Relaxed point defects in Ba6ThO8 (Fm-3m)

Each is one defect in a periodic cell, named by the atoms that it adds and removes. Nearby atoms may have rearranged, and its site needn't be the most stable one. Unless it was free, the lattice is the bulk crystal's, which may come from another functional.

O in place of one Th atom (Ba24O33Th3, charge -3, atomic moments summing to 0.9 μB), loosely relaxed in r2SCAN:
60
Lattice="0 10.9889 0 -10.9889 0 0 0 0 10.9889" pbc="T T T"
O -10.987 0.015 1.926
O -5.485 5.498 2.298
Ba -8.248 0.01 2.603
Ba -10.983 2.719 2.63
Ba -2.689 5.494 2.614
Ba -5.491 8.272 2.644
Ba -0.003 8.28 2.631
Ba -5.489 2.729 2.667
O -2.744 2.739 2.707
O -8.236 2.752 2.709
Ba -8.264 5.498 2.688
O -8.243 8.245 2.708
O -2.752 8.239 2.708
Ba -2.72 10.984 2.658
O -5.482 0.003 3.107
O -10.973 5.495 3.105
O -10.957 10.982 3.413
O -5.512 2.344 5.449
O -0.019 3.178 5.442
Th -10.987 5.492 5.444
O -8.644 5.493 5.443
O -2.34 5.487 5.433
O -0.016 7.807 5.433
O -5.512 8.652 5.445
O -7.811 10.986 5.439
O -3.182 10.98 5.434
Th -5.497 0.005 5.45
Ba -8.326 2.659 5.456
Ba -2.719 2.729 5.456
Ba -2.729 8.242 5.457
Ba -8.305 8.322 5.458
O -5.484 0.002 7.761
O -10.971 5.494 7.755
O -10.965 0.007 8.062
O -8.234 2.758 8.19
O -2.755 2.751 8.188
Ba -8.272 5.496 8.219
O -8.242 8.236 8.19
O -2.764 8.234 8.187
Ba -2.62 10.985 8.238
Ba -8.34 0.003 8.297
Ba -5.493 2.681 8.264
Ba -0.003 2.661 8.279
Ba -2.672 5.493 8.29
Ba -5.501 8.313 8.278
Ba -0.011 8.339 8.264
O -5.482 5.497 8.601
Ba -2.652 2.611 10.944
Ba -8.352 2.685 10.944
O -0.012 2.923 10.942
O -7.825 5.485 10.95
Th -5.507 5.49 10.932
O -3.186 5.489 10.947
O -0.022 8.056 10.936
Ba -8.374 8.3 10.944
Ba -2.636 8.368 10.942
O -8.077 10.981 10.947
O -2.927 10.982 10.93
O -5.502 3.172 10.96
O -5.522 7.811 10.955

O in place of one Th atom (Ba24O33Th3, charge -5, atomic moments summing to 0.9 μB), loosely relaxed in r2SCAN:
60
Lattice="0 10.9889 0 -10.9889 0 0 0 0 10.9889" pbc="T T T"
O -5.368 3.161 0.069
O -5.665 7.803 0.116
Ba -2.418 8.615 0.065
O -1.199 10.923 1.071
O -5.449 5.485 2.336
Ba -2.509 5.457 2.445
Ba -8.201 10.982 2.541
Ba -0.056 2.498 2.553
Ba -8.359 5.491 2.632
O -8.247 2.757 2.715
Ba -5.484 2.779 2.713
Ba -5.48 8.209 2.685
Ba -0.018 8.453 2.668
O -2.776 2.717 2.761
O -8.25 8.225 2.756
O -2.77 8.19 2.817
Ba -2.715 10.935 3.045
O -5.463 0.016 3.133
O -10.945 5.532 3.128
O -10.838 0.007 3.161
O -7.851 10.979 5.337
Th -10.961 5.512 5.443
O -8.606 5.48 5.396
O -5.544 8.66 5.423
Th -5.561 0.018 5.457
O -5.515 2.365 5.458
Ba -8.382 2.614 5.472
Ba -2.785 2.893 5.504
O -0.054 3.204 5.459
O -2.339 5.463 5.464
O -0.043 7.818 5.466
Ba -2.928 8.006 5.537
Ba -8.251 8.333 5.494
O -3.218 10.957 5.547
O -5.752 0.123 7.706
O -10.865 5.549 7.761
Ba -2.328 10.979 7.93
O -10.855 0.154 8.046
Ba -7.96 5.548 8.113
O -2.677 2.741 8.225
O -8.175 2.828 8.209
O -2.662 8.195 8.187
O -8.216 8.256 8.231
Ba -10.928 8.215 8.297
Ba -8.369 0.006 8.354
Ba -10.938 2.824 8.378
Ba -5.387 2.555 8.459
Ba -2.625 5.499 8.5
O -5.335 5.36 8.663
Ba -5.194 8.916 8.838
O -3.559 10.74 10.136
Ba -8.356 2.707 10.942
O -7.764 5.418 10.892
O -10.924 7.984 10.923
O -8.048 10.985 10.919
Ba -2.595 1.995 10.98
O -0.014 2.944 10.968
Th -5.446 5.497 10.976
O -3.154 5.8 10.976
Ba -8.359 8.274 10.952

Ba in place of one O atom (Ba25O31Th4, charge +2), relaxed in r2SCAN:
60
Lattice="0 10.9889 0 -10.9889 0 0 0 0 10.9889" pbc="T T T"
O -2.541 0.03 0.001
Th -0.189 0.007 0.013
O -0.035 2.287 0.002
Ba -8.377 2.896 0.006
Ba -2.702 2.882 0.003
O -7.817 5.519 0.011
Th -5.512 5.509 0.004
O -3.202 5.508 0.007
O -0.034 8.706 0.001
O -0.038 0 2.283
O -5.524 5.502 2.297
Ba -5.555 2.735 2.73
O -2.798 2.745 2.747
O -2.788 8.241 2.739
O -8.304 2.762 2.765
Ba -0.042 2.778 2.771
Ba -8.249 5.494 2.789
Ba -2.812 5.488 2.799
O -8.298 8.235 2.761
Ba -5.544 8.216 2.805
Ba -0.033 8.214 2.76
Ba -8.383 0.009 2.895
Ba -2.705 0.003 2.877
O -5.47 10.977 3.136
O -0.035 5.498 3.172
O -7.811 0.009 5.509
Th -5.51 0.001 5.511
O -3.199 0.006 5.502
O -5.522 2.3 5.501
Ba -8.246 2.799 5.496
Ba -2.808 2.801 5.489
O -0.031 3.165 5.5
O -8.674 5.511 5.513
O -2.37 5.51 5.506
Th -0.029 5.492 5.496
O -0.03 7.834 5.497
Ba -8.287 8.222 5.489
Ba -2.763 8.214 5.482
O -5.519 8.682 5.479
O -0.034 5.497 7.833
Ba -5.529 8.104 8.099
Ba -8.39 10.986 8.103
O -5.476 10.953 8.077
Ba -2.644 10.987 8.08
O -2.787 2.737 8.243
O -8.296 2.755 8.239
Ba -5.543 2.807 8.212
Ba -0.033 2.767 8.217
Ba -8.289 5.488 8.224
Ba -2.766 5.479 8.207
O -8.28 8.238 8.243
O -2.777 8.235 8.241
Ba -0.027 8.218 8.219
O -5.524 5.48 8.689
O -0.031 10.984 8.72
Ba -5.318 10.763 10.772
O -5.474 3.135 10.976
Ba -8.384 8.114 10.987
O -5.477 8.074 10.954
Ba -2.649 8.084 10.985

Ba in place of one O atom (Ba25O31Th4, charge -2), loosely relaxed in r2SCAN:
60
Lattice="0 10.9889 0 -10.9889 0 0 0 0 10.9889" pbc="T T T"
Th 0 0.003 0.002
Th -5.513 5.475 0.006
Ba -2.755 8.235 0.008
O -5.415 5.572 2.315
O -0.088 10.9 2.311
Ba -8.25 2.74 2.742
Ba -5.303 2.738 2.739
O -2.757 2.737 2.745
Ba -0.211 2.754 2.731
Ba -2.753 5.506 2.739
Ba -8.247 5.693 2.741
O -8.254 8.236 2.744
Ba -5.485 8.235 2.738
O -2.754 8.235 2.744
Ba -0.028 8.238 2.74
Ba -8.232 10.781 2.731
Ba -2.75 10.961 2.739
O -0.091 5.578 3.166
O -5.409 10.897 3.167
Th -5.512 0.005 5.481
Ba -2.749 2.742 5.508
Th -10.987 5.475 5.481
O -2.355 5.507 5.504
O -0.022 7.836 5.504
Ba -8.245 8.236 5.507
Ba -2.755 8.234 5.483
O -5.482 8.637 5.505
O -3.152 10.967 5.506
O -5.412 2.321 5.572
O -0.088 3.163 5.574
O -8.671 5.574 5.573
O -7.824 10.9 5.572
Ba -8.235 2.752 5.688
O -0.023 5.507 7.837
O -5.483 10.968 7.836
Ba -2.754 -0.001 8.231
O -8.253 2.735 8.234
Ba -5.484 2.743 8.233
O -2.754 2.738 8.237
Ba -0.027 2.742 8.229
Ba -8.245 5.507 8.231
Ba -2.755 5.478 8.231
O -8.252 8.237 8.238
Ba -5.511 8.233 8.23
O -2.754 8.233 8.241
Ba 0 8.235 8.231
Ba -8.246 10.962 8.23
O -5.48 5.506 8.638
O -0.022 10.966 8.633
Ba -8.245 2.741 10.781
O -0.091 2.32 10.889
O -5.413 3.163 10.895
O -7.825 5.574 10.893
O -8.671 10.896 10.891
Ba -2.753 2.742 10.969
O -3.152 5.507 10.964
O -5.482 7.835 10.96
Ba -8.245 8.234 10.969
O -0.022 8.633 10.963
O -2.357 10.967 10.96

Ba in place of one O atom (Ba25O31Th4, charge +3, atomic moments summing to 0.2 μB), relaxed in r2SCAN:
60
Lattice="0 10.9889 0 -10.9889 0 0 0 0 10.9889" pbc="T T T"
Th -0.25 0 0.003
O -0.031 2.262 0.001
Ba -8.371 2.932 0.002
O -5.53 3.088 0.001
O -7.844 5.513 0.004
Th -5.521 5.494 0.001
O -3.224 5.488 0.005
O -0.03 0.001 2.261
O -5.53 5.507 2.282
O -8.277 2.733 2.733
O -2.781 2.736 2.737
O -2.773 8.246 2.733
O -8.273 8.261 2.73
Ba -5.531 2.787 2.784
Ba -0.034 2.774 2.771
Ba -8.261 5.495 2.803
Ba -2.795 5.487 2.798
Ba -5.523 8.197 2.815
Ba -0.027 8.217 2.77
Ba -8.375 0.002 2.933
Ba -2.708 10.985 2.891
O -5.527 0.002 3.091
O -0.027 5.497 3.166
O -7.841 0.006 5.511
Th -5.521 -0.001 5.495
O -3.224 0.005 5.488
O -5.529 2.288 5.503
Ba -8.26 2.805 5.496
Ba -2.79 2.798 5.488
O -0.025 3.161 5.498
O -8.667 5.504 5.505
O -2.369 5.503 5.5
Th -0.027 5.492 5.493
O -0.025 7.832 5.495
Ba -8.279 8.199 5.49
Ba -2.768 8.205 5.483
O -5.527 8.699 5.488
O -0.026 5.497 7.83
Ba -5.515 8.128 8.125
Ba -8.37 10.984 8.078
O -5.501 10.97 8.118
Ba -2.652 10.981 8.059
O -2.774 2.732 8.248
Ba -5.522 2.819 8.191
Ba -0.026 2.774 8.218
Ba -8.28 5.489 8.199
Ba -2.768 5.482 8.2
O -2.768 8.242 8.246
Ba -0.021 8.216 8.215
O -8.273 2.729 8.262
O -8.269 8.255 8.257
O -0.011 -0.001 8.73
O -5.529 5.489 8.708
Ba -5.278 10.832 10.83
Ba -2.707 2.893 10.986
Ba -8.368 8.082 10.985
O -5.504 8.119 10.969
Ba -2.654 8.06 10.982
O -0.013 8.725 10.988
O -2.599 10.978 10.974

Ba in place of one O atom (Ba25O31Th4, charge -1, atomic moments summing to 0.5 μB), loosely relaxed in r2SCAN:
60
Lattice="0 10.9889 0 -10.9889 0 0 0 0 10.9889" pbc="T T T"
Th -5.505 5.483 0.003
O -5.442 5.547 2.312
O -0.072 10.918 2.307
O -2.746 2.742 2.739
Ba -8.224 2.756 2.724
Ba -0.221 2.792 2.698
O -8.246 8.246 2.739
O -2.756 8.233 2.746
Ba -0.032 8.252 2.748
Ba -8.198 10.771 2.698
Ba -2.737 10.956 2.747
Ba -5.275 2.711 2.751
Ba -2.767 5.515 2.754
Ba -8.279 5.717 2.751
Ba -5.474 8.222 2.754
O -0.084 5.576 3.171
O -5.412 10.905 3.17
Th -5.504 -0.001 5.486
Ba -2.74 2.734 5.514
O -2.349 5.497 5.506
Th -0.001 5.484 5.486
O -0.02 7.834 5.506
Ba -8.255 8.248 5.513
Ba -2.755 8.234 5.494
O -5.491 8.641 5.508
O -7.825 10.921 5.549
O -3.154 10.969 5.508
O -5.424 2.325 5.552
O -0.068 3.164 5.552
O -8.664 5.565 5.555
Ba -8.21 2.78 5.705
O -0.021 5.496 7.83
O -5.494 10.969 7.83
O -8.245 2.743 8.219
Ba -5.466 2.726 8.242
O -2.757 2.738 8.238
Ba -0.04 2.736 8.219
Ba -8.264 5.521 8.241
Ba -2.759 5.491 8.237
O -8.251 8.232 8.239
Ba -5.497 8.231 8.237
O -2.756 8.232 8.24
Ba -0.016 8.233 8.234
Ba -8.253 10.949 8.219
Ba -2.756 10.974 8.234
O -5.499 5.49 8.643
O -0.02 10.968 8.638
Ba -8.265 2.724 10.74
O -0.065 2.321 10.902
O -5.449 3.164 10.928
O -7.824 5.54 10.924
O -8.668 10.923 10.904
Ba -2.76 2.731 10.957
O -3.156 5.492 10.975
O -5.498 7.832 10.972
Ba -8.259 8.229 10.959
Ba -2.758 8.23 10.988
O -0.02 8.638 10.97
O -2.351 10.969 10.968
Th -0.004 10.984 10.987

Ba in place of one Th atom (Ba25O32Th3, charge -2), loosely relaxed in r2SCAN:
60
Lattice="0 10.9889 0 -10.9889 0 0 0 0 10.9889" pbc="T T T"
Ba -8.266 2.724 0.006
O -3.179 5.489 -0.001
O -5.493 5.496 2.339
Ba -2.721 0.001 2.723
O 0 0 2.662
Ba -10.984 2.725 2.715
Ba -5.496 2.717 2.713
Ba -8.265 5.485 2.711
Ba -2.721 5.499 2.72
Ba -5.5 8.273 2.717
Ba -0.01 8.261 2.712
Ba -8.269 10.986 2.718
O -8.227 2.756 2.763
O -2.76 2.763 2.758
O -8.234 8.224 2.76
O -2.766 8.23 2.756
O -5.495 0.001 3.174
O -10.987 5.495 3.179
O -7.821 0.007 5.484
Th -5.502 -0.001 5.491
O -5.502 2.344 5.488
Ba -8.281 2.723 5.495
Ba -2.722 2.708 5.495
O -0.007 3.173 5.488
O -8.645 5.501 5.489
O -2.346 5.488 5.492
Th -0.001 5.493 5.498
O -10.981 7.814 5.486
Ba -8.267 8.283 5.499
Ba -2.705 8.267 5.488
O -5.487 8.644 5.492
O -3.179 10.982 5.491
O -0.002 5.495 7.813
O -5.494 10.986 7.808
O -8.228 2.758 8.23
O -2.762 2.764 8.226
O -8.234 8.225 8.228
O -2.767 8.232 8.224
O -10.988 0.001 8.318
Ba -2.722 0.008 8.269
Ba -5.49 2.716 8.262
Ba -0.003 2.723 8.261
Ba -8.277 5.495 8.266
Ba -2.717 5.496 8.267
Ba -5.505 8.265 8.265
Ba -0.004 8.266 8.263
Ba -8.262 10.982 8.26
O -5.498 5.491 8.641
O -8.325 -0.001 10.98
Ba -0.007 0.001 10.986
Ba -2.723 2.722 10.982
O 0.001 2.667 10.981
O -5.495 3.174 10.984
O -7.818 5.493 10.982
Th -5.5 5.496 10.984
O -5.49 7.815 10.985
O -10.984 8.322 10.981
Ba -8.261 8.268 10.985
Ba -2.722 8.263 10.986
O -2.671 10.983 10.987

Th in place of one O atom (Ba24O31Th5, charge +2), loosely relaxed in r2SCAN:
60
Lattice="0 10.9889 0 -10.9889 0 0 0 0 10.9889" pbc="T T T"
Th -10.93 0.16 0.046
Ba -2.699 8.261 0.049
O -2.18 0.005 0.145
O -3.132 5.503 0.103
O -5.381 7.841 0.059
O -10.735 8.876 0.22
O -8.435 0.914 0.684
Th -8.841 2.188 2.349
O -5.556 5.398 2.294
O -10.529 0.743 2.435
Ba -5.665 2.633 2.511
O -3.167 2.728 2.713
Ba -8.255 5.377 2.676
Ba -0.747 3.092 2.808
Ba -2.986 5.574 2.843
O -8.186 7.862 2.805
Ba -5.403 8.053 2.845
Ba -0.014 8.075 2.79
O -2.694 8.254 2.794
Ba -2.855 10.972 2.818
Ba -8.067 10.284 2.977
O -0.119 5.571 3.179
O -5.463 10.763 3.166
Ba -8.335 2.543 5.44
O -0.212 3.174 5.358
O -8.676 5.372 5.402
O -3.141 0.056 5.531
O -5.622 2.249 5.491
Ba -3.067 2.899 5.537
Th -0.006 5.477 5.529
O -5.401 8.597 5.534
Th -5.463 10.942 5.516
O -2.35 5.563 5.556
O -10.886 7.814 5.571
Ba -8.127 8.025 5.584
Ba -2.637 8.273 5.589
O -7.805 10.741 5.578
O -10.834 5.398 7.85
Ba -8.001 5.486 7.916
O -5.406 10.945 7.851
Ba -0.103 2.598 7.967
O -8.255 2.698 8.004
Ba -2.701 0.001 8.232
O -2.791 2.722 8.189
Ba -8.15 10.957 8.156
Ba -5.547 2.698 8.251
Ba -2.648 5.482 8.339
Ba -10.877 8.184 8.349
O -8.157 8.233 8.275
Ba -5.368 8.234 8.269
O -2.627 8.26 8.314
O -5.363 5.508 8.609
O -10.81 10.944 8.771
Ba -8.714 3.378 10.416
O -0.204 2.371 10.746
O -5.511 3.211 10.818
O -7.808 5.724 10.797
Ba -2.85 2.723 10.893
Th -5.469 5.486 10.943
Ba -8.099 8.168 10.946

Th in place of one O atom (Ba24O31Th5, charge +4), relaxed in r2SCAN:
60
Lattice="0 10.9889 0 -10.9889 0 0 0 0 10.9889" pbc="T T T"
O -0.057 10.933 2.277
O -5.535 5.453 2.392
Ba -5.451 2.626 2.595
Ba -0.087 2.687 2.606
Ba -8.361 5.536 2.594
Ba -2.712 5.46 2.63
Ba -5.529 8.276 2.632
Ba -8.304 10.901 2.606
O -2.798 8.192 2.74
Ba -0.073 8.194 2.66
Ba -2.795 10.917 2.662
O -2.786 2.698 2.784
O -8.29 8.202 2.786
O -0.025 5.417 3.183
O -5.572 10.964 3.181
O -2.421 5.348 5.446
O -5.641 8.567 5.447
Th -5.577 10.958 5.449
O -3.299 0 5.452
O -7.958 0.312 5.478
Ba -2.504 2.549 5.46
O -5.96 2.652 5.478
O -10.673 3.031 5.478
O -8.335 5.026 5.478
Ba -5.603 5.386 5.522
Th -0.031 5.412 5.45
O 0.001 7.69 5.451
Ba -2.692 8.297 5.451
Ba -8.439 8.482 5.463
Th -8.331 2.657 5.568
O -0.031 5.419 7.714
O -5.569 10.957 7.714
O -8.319 2.668 7.822
O -2.798 2.683 8.16
O -8.305 8.189 8.16
O -2.803 8.186 8.179
Ba -0.07 8.195 8.24
Ba -2.795 10.918 8.242
Ba -5.48 2.622 8.293
Ba -0.075 2.689 8.289
O -5.555 5.432 8.275
Ba -8.364 5.507 8.291
Ba -2.713 5.455 8.262
Ba -5.534 8.277 8.264
Ba -8.299 10.912 8.289
O -0.044 10.943 8.62
O -0.006 2.303 10.945
Ba -8.284 2.702 10.907
Ba -2.777 2.688 10.937
O -5.563 3.146 10.933
O -7.843 5.424 10.931
O -3.248 5.428 10.934
O -5.559 7.742 10.935
Ba -8.298 8.215 10.939
Ba -2.79 8.197 10.945
O -0.031 8.601 10.945
Th -0.055 10.931 10.947
O -8.684 10.982 10.947
O -2.386 10.956 10.945
Th -5.535 5.455 10.963

Th in place of one O atom (Ba24O31Th5, charge +6), loosely relaxed in r2SCAN:
60
Lattice="0 10.9889 0 -10.9889 0 0 0 0 10.9889" pbc="T T T"
Th -0.102 0.022 0.127
O -0.076 2.351 0.112
Ba -8.311 2.831 0.05
Ba -2.855 2.831 0.079
O -5.594 3.05 0.09
O -7.907 5.514 0.148
O -3.315 5.516 0.112
Th -5.598 5.561 0.093
O -5.606 8.137 0.103
Ba -8.413 8.198 0.052
Ba -2.761 8.202 0.085
O -0.081 8.758 0.115
Ba -5.653 10.872 0.15
O -2.472 0.047 0.18
O -8.392 0.041 0.487
O -5.655 5.514 2.401
O -10.758 0.084 2.483
Ba -0.099 2.9 2.605
Ba -5.553 2.835 2.807
Ba -2.847 5.545 2.836
Ba -8.332 5.553 2.828
Ba -0.113 8.234 2.814
Th -8.385 0.045 2.878
O -5.99 0.04 2.888
O -8.389 2.413 2.884
O -2.789 2.75 2.882
Ba -5.562 8.196 2.911
O -2.846 8.333 2.861
O -8.382 8.686 2.875
Ba -2.587 0.045 2.977
O -0.046 5.505 3.288
O -7.99 0.081 5.253
O -3.363 0.09 5.535
O -8.794 5.506 5.527
Th -5.628 0.021 5.583
O -5.62 2.35 5.561
Ba -8.117 2.898 5.583
Ba -3.094 2.877 5.601
O -2.378 5.499 5.568
Th -0.106 5.655 5.587
O -0.098 7.839 5.582
Ba -8.318 8.236 5.595
Ba -2.883 8.253 5.604
O -5.619 8.759 5.566
O -0.083 5.499 7.859
O -5.684 0.048 7.954
Ba -8.484 0.044 8.072
Ba -2.731 0.042 8.215
Ba -5.59 8.207 8.247
O -8.387 2.751 8.27
Ba -5.583 2.832 8.341
O -2.802 2.776 8.284
Ba -8.337 5.549 8.328
Ba -2.853 5.547 8.334
O -8.362 8.333 8.328
O -2.842 8.302 8.327
Ba -0.116 8.25 8.371
Ba -0.115 2.88 8.579
O -5.615 5.517 8.799
O -0.05 0.092 8.853

Th in place of one O atom (Ba24O31Th5, charge -2), loosely relaxed in r2SCAN:
60
Lattice="0 10.9889 0 -10.9889 0 0 0 0 10.9889" pbc="T T T"
Ba -2.839 2.724 0.004
Ba -8.275 2.851 0.008
O -5.54 3.149 0.008
Th -5.503 5.528 0.002
O -3.202 5.496 0.001
O -5.531 8.007 0.021
Ba -8.282 8.159 0.011
Ba -2.815 8.265 0.014
O -10.984 8.701 0.002
O -2.369 10.978 0.014
Th -0.12 10.986 0.001
Th -5.504 10.901 0.118
O -5.522 5.497 2.306
O -10.981 10.987 2.279
Ba -5.523 2.714 2.691
Ba -2.792 5.493 2.742
Ba -5.52 8.263 2.72
Ba -2.812 10.976 2.722
Ba -0.047 2.749 2.755
O -8.326 2.778 2.775
O -2.743 2.778 2.785
Ba -8.231 5.494 2.78
O -8.334 8.195 2.794
O -2.734 8.196 2.795
Ba -0.046 8.232 2.754
Ba -8.284 10.979 2.826
O -5.53 10.97 2.953
O -0.012 5.486 3.168
O -7.824 0.003 5.473
O -3.205 -0.001 5.493
O -5.522 2.308 5.484
Ba -2.794 2.737 5.489
Ba -8.229 2.78 5.489
O -0.012 3.155 5.5
O -8.668 5.493 5.498
O -2.357 5.491 5.497
Th -0.034 5.488 5.5
O -0.012 7.823 5.502
Ba -8.23 8.208 5.492
Ba -2.79 8.245 5.494
O -5.52 8.681 5.491
Th -5.502 10.988 5.452
O -0.013 5.492 7.831
O -5.54 10.984 7.817
Ba -8.273 10.982 8.134
O -8.309 2.766 8.221
O -2.752 2.777 8.21
Ba -0.045 2.755 8.239
Ba -8.227 5.498 8.211
O -8.324 8.217 8.212
O -2.746 8.207 8.21
Ba -0.049 8.232 8.244
Ba -5.528 2.691 8.297
Ba -2.795 5.499 8.254
Ba -5.525 8.3 8.281
Ba -2.841 10.986 8.269
O -0.001 0.001 8.708
O -5.522 5.502 8.684
O -0.002 2.285 10.987
O -7.832 5.51 10.984

Th in place of one O atom (Ba24O31Th5, charge -4), loosely relaxed in r2SCAN:
60
Lattice="0 10.9889 0 -10.9889 0 0 0 0 10.9889" pbc="T T T"
O -3.138 5.538 -0.001
O -5.432 5.582 2.309
O -0.097 10.863 2.286
Th -8.227 2.644 2.722
O -2.75 2.669 2.744
Ba -5.277 2.79 2.709
Ba -8.248 5.627 2.748
O -2.739 8.225 2.719
Ba -0.028 8.229 2.725
Ba -8.214 10.719 2.719
Ba -2.734 10.96 2.749
Ba -0.218 2.813 2.784
Ba -2.771 5.518 2.767
O -8.247 8.196 2.752
Ba -5.457 8.222 2.766
O -0.082 5.576 3.178
O -5.367 10.849 3.215
Th -5.49 0.009 5.494
O -3.131 0.004 5.517
Ba -2.752 2.754 5.529
O -2.352 5.549 5.513
Th -0.01 5.516 5.503
O -0.002 7.854 5.493
Ba -8.214 8.222 5.524
Ba -2.727 8.272 5.495
O -5.456 8.633 5.531
O -5.407 2.323 5.587
O -0.105 3.215 5.59
O -8.672 5.575 5.569
O -7.788 10.852 5.587
Ba -8.272 2.824 5.708
O -0.021 5.549 7.84
O -5.465 10.984 7.838
Ba -2.727 0.013 8.219
O -8.235 2.648 8.239
Ba -0.03 2.749 8.234
O -2.747 2.796 8.241
Ba -2.751 5.518 8.246
O -8.211 8.217 8.233
Ba -10.987 8.273 8.217
O -2.748 8.257 8.244
Ba -8.246 10.955 8.222
Ba -5.465 2.738 8.26
Ba -8.263 5.514 8.262
Ba -5.482 8.271 8.264
O -0.025 0.003 8.625
O -5.489 5.539 8.632
Ba -8.218 2.807 10.762
O -0.098 2.324 10.895
O -5.379 3.234 10.873
O -7.811 5.585 10.925
Ba -8.264 8.221 10.946
O -8.704 10.846 10.86
Th -10.985 0.009 10.979
Ba -2.762 2.743 10.954
Th -5.481 5.519 10.971
O -5.491 7.858 10.985
Ba -2.764 8.27 10.973
O -0.036 8.633 10.953
O -2.346 10.986 10.957

Th in place of one O atom (Ba24O31Th5, charge +1, atomic moments summing to 0.4 μB), loosely relaxed in r2SCAN:
60
Lattice="0 10.9889 0 -10.9889 0 0 0 0 10.9889" pbc="T T T"
Ba -2.987 2.531 0.047
O -0.477 2.563 0.014
Ba -8.093 8.177 0.039
Th -8.254 2.639 0.105
O -5.965 3.072 0.101
Ba -10.94 5.172 0.051
O -3.044 5.307 0.096
Th -5.481 5.39 0.092
O -7.907 5.46 0.089
O -5.369 7.651 0.084
Ba -2.702 8.164 0.071
O -10.727 8.762 0.171
O -2.239 10.902 0.187
O -9.39 1.233 1.481
O -5.458 5.405 2.409
O -2.772 2.645 2.792
O -8.221 8.12 2.783
O -2.714 8.153 2.812
Ba -2.834 10.868 2.816
Ba -5.367 2.674 2.937
Ba -0.057 2.668 2.855
Ba -2.775 5.396 2.921
Ba -8.172 5.476 2.883
Ba -10.955 8.119 2.86
Ba -5.417 8.1 2.85
Ba -8.037 10.749 2.924
O -10.987 5.45 3.156
O -5.377 10.916 3.275
O -7.752 10.951 5.507
O -5.404 2.243 5.552
Ba -2.595 2.539 5.624
Ba -8.208 2.668 5.58
O -10.895 3.116 5.554
Th -10.956 5.405 5.616
O -8.647 5.432 5.552
O -2.272 5.376 5.577
O -10.907 7.708 5.592
Ba -8.18 8.087 5.583
Ba -2.647 8.199 5.596
O -5.432 8.533 5.551
Th -5.419 10.888 5.59
O -3.114 10.861 5.624
O -5.508 10.847 7.872
O -8.016 2.827 8.051
O -0.012 5.411 8.053
Ba -8.167 10.825 8.096
Ba -2.776 5.351 8.246
Ba -10.886 2.565 8.278
Ba -5.489 2.633 8.267
O -2.717 2.638 8.278
Ba -8.187 5.386 8.3
Ba -5.448 8.111 8.295
O -2.735 8.124 8.333
Ba -10.969 8.228 8.302
O -8.221 8.168 8.314
Ba -2.831 10.882 8.391
O -5.461 5.384 8.799
O -0.275 10.785 8.758
O -9.213 1.152 9.886
Th -10.967 0.141 10.963

Th in place of one O atom (Ba24O31Th5, charge +5, atomic moments summing to 0.2 μB), loosely relaxed in r2SCAN:
60
Lattice="0 10.9889 0 -10.9889 0 0 0 0 10.9889" pbc="T T T"
Ba -8.354 2.847 0.049
Ba -8.421 8.204 0.048
Th -0.095 0.026 0.121
O -0.083 2.324 0.123
Ba -2.829 2.836 0.085
O -5.602 3.07 0.096
O -7.898 5.53 0.141
Th -5.59 5.545 0.09
O -3.312 5.535 0.112
O -5.612 8.146 0.105
Ba -2.769 8.226 0.087
O -0.089 8.75 0.121
Ba -5.637 10.89 0.133
O -2.463 0.047 0.188
O -8.372 0.041 0.476
O -5.649 5.531 2.394
O -10.756 0.049 2.471
Ba -0.097 2.885 2.703
Ba -5.555 2.85 2.847
Ba -2.843 5.538 2.828
Ba -8.333 5.559 2.827
Ba -0.112 8.22 2.828
Th -8.379 0.041 2.873
O -5.98 0.041 2.87
O -8.37 2.417 2.865
O -2.831 2.754 2.855
Ba -5.553 8.206 2.911
O -2.847 8.336 2.857
O -8.375 8.663 2.871
Ba -2.559 0.054 3.004
O -0.046 5.522 3.28
O -7.984 0.05 5.252
O -3.366 0.058 5.54
O -8.78 5.522 5.526
Th -5.627 0.028 5.58
O -5.63 2.327 5.565
Ba -8.212 2.88 5.582
Ba -3.009 2.868 5.601
O -2.384 5.525 5.566
Th -0.101 5.621 5.588
O -0.104 7.836 5.587
Ba -8.336 8.224 5.597
Ba -2.879 8.248 5.602
O -5.627 8.753 5.57
O -5.693 0.046 7.947
O -0.081 5.524 7.87
Ba -8.512 0.055 8.041
Ba -2.707 0.051 8.193
O -8.358 2.755 8.314
Ba -5.588 2.834 8.309
O -2.839 2.776 8.324
Ba -8.33 5.539 8.32
Ba -2.862 5.543 8.342
Ba -5.589 8.229 8.251
O -8.357 8.336 8.333
O -2.848 8.313 8.335
Ba -0.114 8.244 8.363
Ba -0.114 2.874 8.498
O -5.616 5.535 8.801
O -0.054 0.057 8.852

Th in place of one O atom (Ba24O31Th5, charge -1, atomic moments summing to 0.5 μB), loosely relaxed in r2SCAN:
60
Lattice="0 10.9889 0 -10.9889 0 0 0 0 10.9889" pbc="T T T"
O -0.025 2.292 0.001
Ba -2.837 2.723 0.005
Ba -8.316 2.887 0.011
O -5.562 3.27 0.017
Th -5.513 5.546 0.008
O -7.831 5.552 0.004
Ba -8.331 8.171 0.001
Ba -2.736 8.229 0.019
O -0.003 8.693 0.014
O -2.388 10.955 0.001
O -5.53 8.36 0.143
Th -5.427 10.686 0.254
O -5.529 5.482 2.303
O -0.026 10.978 2.286
O -5.634 10.875 2.541
Ba -5.511 2.751 2.668
Ba -2.734 5.479 2.731
Ba -2.766 10.963 2.727
O -8.31 2.747 2.765
Ba -0.055 2.748 2.761
O -2.748 2.776 2.801
Ba -8.266 5.488 2.778
O -8.3 8.202 2.795
O -2.726 8.167 2.82
Ba -0.038 8.217 2.758
Ba -5.492 8.117 2.878
Ba -8.39 10.976 2.88
O -0.004 5.479 3.172
Th -5.514 0.002 5.447
O -5.523 2.29 5.426
O -7.825 0.005 5.465
Ba -2.789 2.737 5.494
Ba -8.228 2.788 5.499
O -0.005 3.153 5.499
O -8.667 5.497 5.491
O -2.356 5.488 5.487
Th -0.036 5.482 5.512
O 0 7.824 5.504
Ba -8.262 8.209 5.512
Ba -2.736 8.243 5.513
O -5.515 8.692 5.514
O -3.232 10.983 5.452
O -5.532 0.009 7.703
O -0.002 5.48 7.835
Ba -0.044 2.744 8.231
O -2.758 2.769 8.21
Ba -8.218 5.504 8.199
Ba -2.788 5.499 8.243
O -8.323 8.204 8.217
O -2.74 8.203 8.22
Ba -0.045 8.219 8.245
Ba -8.266 10.974 8.179
Ba -2.813 10.983 8.244
Ba -5.525 2.687 8.309
O -8.283 2.759 8.251
Ba -5.517 8.34 8.267
O -5.515 5.557 8.712
O -0.007 10.982 8.707
Th -0.133 0.001 10.984
O -3.223 5.511 10.981
